Relaxed structures: Pm-3m HoHg(100) on P21/m V2O5(001)

5 cells of HoHg(100) on 3 of V2O5(001), with [010] along [010]; the film is strained by +2.4% and −3.0% in the plane and +0.5% along its normal. The learned potential PET-MAD placed the film on the substrate, for up to three pairs of terminations. DFT then relaxed up to 6 Å on each side of the interface, with the rest of the substrate held and the rest of the film rigid, and the same atoms of each slab alone.

The interface (20 Hg, 20 Ho, 90 O and 36 V atoms), relaxed in r2SCAN+rVV10:
166
Lattice="3.549 0 0 0 18.7446 0 0 0 48" pbc="T T F"
O 2.665 1.88 6.737
O 2.665 8.128 6.737
O 2.665 14.377 6.737
O 2.66 5.883 8.118
O 2.66 12.131 8.118
O 2.66 18.38 8.118
V 2.663 1.484 8.241
V 2.663 7.732 8.241
V 2.663 13.981 8.241
O 0.885 1.509 8.853
O 0.885 7.757 8.853
O 0.885 14.005 8.853
O 2.659 3.382 8.983
O 2.659 9.631 8.983
O 2.659 15.879 8.983
V 2.659 4.907 9.538
V 2.659 11.155 9.538
V 2.659 17.404 9.538
O 0.885 5.21 10
O 0.885 11.458 10
O 0.885 17.706 10
O 2.659 0.82 10.481
O 2.659 7.068 10.481
O 2.659 13.316 10.481
V 0.884 1.134 10.927
V 0.884 7.382 10.927
V 0.884 13.63 10.927
O 0.885 2.663 11.456
O 0.885 8.911 11.456
O 0.885 15.16 11.456
O 2.659 4.529 11.628
O 2.659 10.778 11.628
O 2.659 17.026 11.628
V 0.884 4.567 12.232
V 0.884 10.815 12.232
V 0.884 17.063 12.232
O 0.887 0.152 12.358
O 0.887 6.4 12.358
O 0.887 12.648 12.358
O 2.662 1.953 13.729
O 0.887 4.147 13.739
O 2.662 8.201 13.729
O 0.887 10.395 13.739
O 2.662 14.449 13.729
O 0.887 16.643 13.739
O 2.662 5.948 15.11
O 2.662 12.196 15.11
O 2.662 18.444 15.11
V 2.662 1.554 15.254
V 2.662 7.802 15.254
V 2.662 14.05 15.254
O 0.887 1.559 15.854
O 0.887 7.808 15.854
O 0.887 14.056 15.854
O 2.662 3.425 16.008
O 2.662 9.673 16.008
O 2.662 15.922 16.008
V 2.662 4.974 16.539
V 2.662 11.222 16.539
V 2.662 17.471 16.539
O 0.887 5.287 17.01
O 0.887 11.535 17.01
O 0.887 17.783 17.01
O 2.662 0.85 17.454
O 2.662 7.098 17.454
O 2.662 13.346 17.454
V 0.887 1.163 17.925
V 0.887 7.411 17.925
V 0.887 13.659 17.925
O 0.887 2.712 18.456
O 0.887 8.96 18.456
O 0.887 15.208 18.456
O 2.662 4.577 18.61
O 2.662 10.826 18.61
O 2.662 17.074 18.61
V 0.887 4.583 19.21
V 0.887 10.831 19.21
V 0.887 17.079 19.21
O 0.887 0.189 19.354
O 0.887 6.437 19.354
O 0.887 12.685 19.354
O 2.662 1.99 20.725
O 0.887 4.184 20.735
O 2.662 8.238 20.725
O 0.887 10.432 20.735
O 2.662 14.486 20.725
O 0.887 16.68 20.735
O 2.662 5.947 22.052
O 2.661 18.452 22.057
V 2.661 1.69 22.246
V 2.661 14.118 22.226
V 2.662 7.911 22.253
O 2.661 12.197 22.254
O 0.887 1.457 22.923
O 0.887 7.758 22.937
O 0.887 14.009 22.866
O 2.661 3.411 23.001
O 2.661 15.888 22.966
O 2.662 9.65 23.102
V 2.662 5.028 23.4
V 2.661 17.471 23.362
V 2.662 11.204 23.593
O 0.887 17.725 24.041
O 0.887 5.155 24.061
O 0.887 11.603 24.171
V 0.887 0.834 24.837
O 2.661 0.816 24.849
O 2.662 6.815 24.754
V 0.887 13.567 24.782
O 2.661 13.559 24.789
V 0.887 7.03 25.139
O 0.887 15.398 25.506
O 0.886 2.621 25.573
O 2.662 11.021 25.791
V 0.887 4.564 25.935
O 2.662 4.485 26.008
V 0.887 17.296 25.959
O 0.887 8.635 26.08
V 0.887 11.568 26.147
O 2.662 17.222 26.067
O 0.887 13.276 26.825
Ho 2.661 14.85 26.804
Ho 2.661 2.24 26.874
O 0.887 0.375 27.01
O 0.887 6.242 26.97
Ho 2.662 9.322 27.327
O 0.888 3.769 27.815
O 0.887 10.663 27.812
O 0.887 16.467 27.825
Ho 2.662 5.417 28.166
Ho 2.663 17.805 28.323
Hg 0.891 7.8 30.026
Hg 0.893 11.711 30.03
Hg 0.894 15.301 30.27
Hg 0.89 0.415 30.45
Hg 0.89 4.156 30.489
Ho 2.666 9.705 31.789
Ho 2.666 13.43 31.856
Ho 2.665 2.261 32.043
Ho 2.665 6.078 31.951
Ho 2.666 17.204 32.012
Hg 0.891 0.374 33.79
Hg 0.891 4.123 33.79
Hg 0.891 7.872 33.79
Hg 0.891 11.621 33.79
Hg 0.891 15.369 33.79
Ho 2.665 2.248 35.629
Ho 2.665 5.997 35.629
Ho 2.665 9.746 35.629
Ho 2.665 13.495 35.629
Ho 2.665 17.244 35.629
Hg 0.895 0.379 37.519
Hg 0.895 4.128 37.519
Hg 0.895 7.877 37.519
Hg 0.895 11.626 37.519
Hg 0.895 15.375 37.519
Ho 2.665 2.244 39.408
Ho 2.665 5.993 39.408
Ho 2.665 9.742 39.408
Ho 2.665 13.491 39.408
Ho 2.665 17.239 39.408
Hg 0.889 0.368 41.101
Hg 0.889 4.117 41.101
Hg 0.889 7.866 41.101
Hg 0.889 11.615 41.101
Hg 0.889 15.364 41.101

The strained slab of Pm-3m HoHg(100) alone (20 Hg and 20 Ho atoms), relaxed in r2SCAN+rVV10:
40
Lattice="3.549 0 0 0 18.7446 0 0 0 25.92" pbc="T T F"
Ho 2.668 2.232 6.784
Ho 2.669 5.981 6.783
Ho 2.668 9.727 6.784
Ho 2.668 13.479 6.784
Ho 2.669 17.227 6.784
Hg 0.894 0.358 8.359
Hg 0.894 4.107 8.359
Hg 0.894 7.854 8.363
Hg 0.893 11.604 8.356
Hg 0.894 15.354 8.36
Ho 2.669 2.231 10.306
Ho 2.667 5.979 10.307
Ho 2.668 9.73 10.307
Ho 2.669 13.477 10.306
Ho 2.667 17.227 10.307
Hg 0.893 0.356 12.09
Hg 0.893 4.105 12.09
Hg 0.893 7.854 12.09
Hg 0.893 11.603 12.09
Hg 0.893 15.352 12.09
Ho 2.668 2.231 13.929
Ho 2.668 5.98 13.929
Ho 2.668 9.729 13.929
Ho 2.668 13.478 13.929
Ho 2.668 17.227 13.929
Hg 0.897 0.362 15.818
Hg 0.897 4.111 15.818
Hg 0.897 7.86 15.818
Hg 0.897 11.609 15.818
Hg 0.897 15.357 15.818
Ho 2.667 2.227 17.708
Ho 2.667 5.976 17.708
Ho 2.667 9.724 17.708
Ho 2.667 13.473 17.708
Ho 2.667 17.222 17.708
Hg 0.892 0.351 19.401
Hg 0.892 4.1 19.401
Hg 0.892 7.849 19.401
Hg 0.892 11.598 19.401
Hg 0.892 15.347 19.401
